Relaxed structures from a DFT study of the gas-phase reaction HfCl4 + B(OH)(OSiH3)2 → Hf(OB(OSiH3)2)Cl3 + HCl; second reactant: a molecular model of boron's hydroxyl, surface modeled: silica

They can include metastable forms and fragments. Learned potentials proposed many of the starting structures.

A free molecule (1 B, 3 Cl, 6 H, 1 Hf, 3 O and 2 Si atoms, singlet), relaxed in ωB97X-D3(BJ):
16
pbc="F F F"
Hf 0.705 -2.333 1.527
Cl 0.971 -1.481 3.684
Cl -0.518 -4.307 1.692
Cl 2.738 -2.84 0.494
O -0.304 -1.14 0.429
B -0.623 0.006 -0.26
O -1.862 0.162 -0.786
Si -2.451 1.455 -1.647
H -1.65 1.653 -2.88
H -3.851 1.125 -1.997
H -2.408 2.683 -0.816
O 0.322 0.993 -0.408
Si 1.89 1.006 0.114
H 2.234 2.389 0.511
H 2.02 0.111 1.3
H 2.787 0.518 -0.957

The reactants' complex (1 B, 4 Cl, 7 H, 1 Hf, 3 O and 2 Si atoms, singlet), relaxed in ωB97X-D3(BJ):
18
pbc="F F F"
Hf 0.664 -1.871 2.253
Cl -1.498 -2.262 1.418
Cl 0.932 -0.537 4.185
Cl 1.026 -3.942 3.258
Cl 2.41 -1.908 0.691
O 0.294 0.26 1.413
H 0.412 0.949 2.083
B 0.03 0.783 0.133
O -0.01 2.136 0.04
Si -0.291 3.031 -1.342
H -1.602 2.65 -1.92
H 0.792 2.78 -2.322
H -0.298 4.449 -0.922
O -0.154 -0.039 -0.903
Si -0.586 -1.354 -1.806
H 0.093 -2.572 -1.322
H -2.057 -1.499 -1.746
H -0.158 -1.054 -3.193
